Relaxed structures: Li2AgNbO4

Hydrostatic pressure was applied to Li2AgNbO4. The atoms and the lattice relaxed at each pressure.

Li2AgNbO4 (P-6m2), unstable to distortion according to a learned potential, relaxed in PBEsol (VASP):
{"group": "P-6m2", "cell": {"a": 3.502, "c": 9.585}, "sites": [["Ag", "1b", 0, 0, 0.5], ["Li", "2h", "1/3", "2/3", 0.2524], ["Nb", "1a", 0, 0, 0], ["O", "1c", "1/3", "2/3", 0], ["O", "1f", "2/3", "1/3", 0.5], ["O", "2g", 0, 0, 0.1977]]}

Li2AgNbO4 (P-6m2), at 4 GPa, relaxed in PBEsol (VASP):
{"group": "P-6m2", "cell": {"a": 3.478, "c": 9.145}, "sites": [["Ag", "1b", 0, 0, 0.5], ["Li", "2h", "1/3", "2/3", 0.263], ["Nb", "1a", 0, 0, 0], ["O", "1c", "1/3", "2/3", 0], ["O", "1f", "2/3", "1/3", 0.5], ["O", "2g", 0, 0, 0.2066]]}

Li2AgNbO4 (P-6m2), at 8 GPa, relaxed in PBEsol (VASP):
{"group": "P-6m2", "cell": {"a": 3.456, "c": 8.902}, "sites": [["Ag", "1b", 0, 0, 0.5], ["Li", "2h", "1/3", "2/3", 0.2686], ["Nb", "1a", 0, 0, 0], ["O", "1c", "1/3", "2/3", 0], ["O", "1f", "2/3", "1/3", 0.5], ["O", "2g", 0, 0, 0.2116]]}

Li2AgNbO4 (P-6m2), at 12 GPa, relaxed in PBEsol (VASP):
{"group": "P-6m2", "cell": {"a": 3.435, "c": 8.73}, "sites": [["Ag", "1b", 0, 0, 0.5], ["Li", "2h", "1/3", "2/3", 0.272], ["Nb", "1a", 0, 0, 0], ["O", "1c", "1/3", "2/3", 0], ["O", "1f", "2/3", "1/3", 0.5], ["O", "2g", 0, 0, 0.2153]]}
